Relaxed surfaces of VNbTa6P8 (Cmm2)

Miller indices refer to the conventional cell with roughly a = 6.6 Å, b = 6.6 Å, c = 11.3 Å. A slab's termination, or an adsorbate's site, needn't be the most stable one. Unless it was free, the lattice is the bulk crystal's, which may come from another functional.

A (001) slab (1 Nb, 8 P, 6 Ta and 1 V atoms), relaxed in r2SCAN with the first 8 atoms held:
16
Lattice="4.6792 0 0 -0.0221 4.6791 0 0 0 24.3781" pbc="T T F"
Ta 1.165 1.17 10.242
Ta 3.492 3.509 10.242
P 3.504 1.169 11.198
P 1.153 3.51 11.198
Ta 2.34 0 13.102
Ta -0.011 2.34 13.102
P 0 0 14.061
P 2.329 2.34 14.061
Nb 2.329 2.34 7.511
V 0 0 7.806
P 2.34 0 8.3
P -0.011 2.34 8.3
Ta 3.504 1.17 15.976
Ta 1.153 3.51 15.976
P 1.164 1.17 16.945
P 3.493 3.509 16.945

A (111) slab (3 Nb, 24 P, 18 Ta and 3 V atoms), relaxed in r2SCAN with the first 16 atoms held:
48
Lattice="4.6792 0 0 0.0221 12.2533 0 0 0 26.1244" pbc="T T F"
V 0 0.004 11.791
Ta 3.515 3.027 11.775
Ta 0.011 6.118 11.786
Ta 3.521 9.206 11.802
P 2.34 0.827 12.132
P 1.175 3.91 12.14
P 1.163 10.109 12.144
P 2.351 7.003 12.152
Ta 1.165 2.133 13.937
Ta 2.34 5.224 13.948
Ta 1.18 8.317 13.955
Nb 2.351 11.36 13.952
P 3.504 3.017 14.302
P 4.679 6.111 14.315
P 3.538 9.198 14.35
P 4.69 12.187 14.294
P 2.442 2.598 7.619
Ta 3.576 4.819 7.636
P 1.214 5.714 7.589
P 2.352 8.797 7.583
P 1.188 11.909 7.606
Ta 4.66 7.906 7.657
Ta 3.57 10.99 7.676
V 0.076 1.819 7.782
Ta 1.187 3.921 9.547
Nb 2.378 0.886 9.584
Ta 2.374 7.019 9.563
Ta 1.201 10.096 9.568
P 3.514 4.811 10.015
P 0.045 7.901 10.034
P 0.052 1.708 10.058
P 3.551 10.983 10.062
Ta 3.498 1.236 16.139
Ta 4.659 4.327 16.147
V 4.673 10.476 16.127
Ta 3.49 7.408 16.155
P 1.173 2.138 16.463
P 2.308 5.216 16.479
P 1.146 8.339 16.472
P 2.315 11.294 16.459
Ta 1.103 0.367 18.16
Ta 2.362 3.435 18.185
Ta 1.086 6.528 18.161
Nb 2.325 9.582 18.219
P 0.03 10.469 18.63
P 3.397 1.236 18.73
P 0.071 4.32 18.739
P 3.392 7.372 18.734

A (110) slab (3 Nb, 24 P, 18 Ta and 3 V atoms), relaxed in r2SCAN with the first 16 atoms held:
48
Lattice="4.6792 0 0 0 11.3247 0 0 0 27.7911" pbc="T T F"
V 0 0.004 12.129
P 2.34 0.895 12.129
Ta 2.34 5.652 12.129
P 0 6.612 12.129
Ta 1.165 2.792 13.299
P 3.504 3.748 13.299
Ta 3.499 8.513 13.304
P 1.141 9.478 13.275
Nb 2.329 0 14.469
P 4.668 0.895 14.469
Ta 4.668 5.652 14.469
P 2.329 6.611 14.469
Ta 3.492 2.792 15.638
P 1.153 3.748 15.639
Ta 1.158 8.513 15.633
P 3.516 9.478 15.662
P 4.57 6.63 7.3
P 2.287 0.937 7.375
Ta 2.246 5.702 7.661
V 0.014 0.115 7.766
P 3.543 3.689 8.439
P 1.183 9.417 8.446
Ta 1.213 2.775 8.707
Ta 3.536 8.469 8.702
Ta 0.001 5.647 9.733
P 2.372 6.617 9.836
Nb 2.369 11.317 9.761
P 0.057 0.919 9.895
Ta 3.501 2.835 10.919
Ta 1.182 8.532 10.924
P 1.158 3.776 10.974
P 3.541 9.49 10.986
V 4.661 0.033 16.818
P 2.312 0.909 16.814
Ta 2.31 5.685 16.846
P 4.65 6.63 16.8
P 3.515 3.777 17.922
P 1.134 9.498 17.901
Ta 1.147 2.805 18.025
Ta 3.457 8.492 18.03
Ta 4.671 5.639 19.079
Nb 2.302 11.304 19.102
P 4.631 0.889 19.226
P 2.324 6.559 19.313
Ta 3.392 2.886 20.109
Ta 0.995 8.555 20.076
P 1.04 3.79 20.466
P 3.338 9.429 20.485

A (023) slab (5 Nb, 40 P, 30 Ta and 5 V atoms), relaxed in r2SCAN with the first 24 atoms held:
80
Lattice="6.6017 0 0 -3.3009 15.0745 0 0 0 26.1327" pbc="T T F"
V 0 4.381 11.208
Nb 3.301 4.378 11.206
Ta -1.65 11.908 11.199
Ta 1.65 11.908 11.199
P 0 8.288 12.434
P 3.301 8.288 12.433
P 1.684 0.802 12.478
P 4.918 0.802 12.478
P 1.65 3.956 13.042
P 4.951 3.956 13.042
Ta 1.651 6.475 13.048
Ta 4.951 6.475 13.048
P 0 11.533 13.077
P 3.301 11.534 13.078
Ta 0 14.052 13.093
Ta 3.301 14.062 13.082
Nb 0 2.189 13.697
V 3.301 2.192 13.7
Ta -1.65 9.719 13.691
Ta 1.65 9.719 13.691
P 0 6.099 14.925
P 3.301 6.099 14.925
P -1.684 13.687 14.97
P 1.684 13.687 14.97
P 0 12.536 7.449
P 3.301 12.56 7.44
P 1.684 5.042 7.504
P 4.918 5.042 7.504
P 0 0.88 8.044
P 3.301 0.882 8.049
P -1.749 8.363 8.039
P 1.749 8.363 8.039
Ta -1.676 10.886 8.218
Ta 1.676 10.886 8.218
Ta 0 3.388 8.257
Ta 3.301 3.387 8.273
Nb 0 6.6 8.628
V 3.301 6.583 8.725
Ta -1.649 14.125 8.661
Ta 1.649 14.125 8.661
P 0 10.465 9.995
P 3.301 10.465 10.024
P 1.613 2.972 10.065
P 4.989 2.972 10.065
P 1.626 6.139 10.531
P 4.976 6.139 10.531
Ta 0 1.138 10.59
Ta 3.301 1.151 10.583
Ta -1.649 8.644 10.552
Ta 1.649 8.644 10.552
P 0 13.725 10.556
P 3.301 13.721 10.554
P 1.66 1.767 15.531
P 4.942 1.767 15.531
Ta 1.642 4.301 15.513
Ta 4.96 4.301 15.513
P 0 9.294 15.538
P 3.301 9.288 15.539
Ta 3.301 11.836 15.611
Ta 0 11.859 15.617
Nb 3.301 0.007 16.247
Ta 1.653 7.478 16.242
Ta 4.949 7.478 16.242
V -3.301 15.073 16.239
P 0 3.873 17.403
P 3.301 4.007 17.353
P -1.62 11.363 17.682
P 1.62 11.363 17.682
Ta 1.754 2.219 17.911
Ta 4.848 2.219 17.911
Ta 0 9.579 17.906
Ta 3.301 9.604 17.907
V 0 13.037 18.063
Nb 3.301 13.102 18.13
P 0 7.159 18.243
P 3.301 7.167 18.273
P -1.6 14.884 18.316
P 1.6 14.884 18.316
Ta 1.628 5.316 18.536
Ta 4.974 5.316 18.536
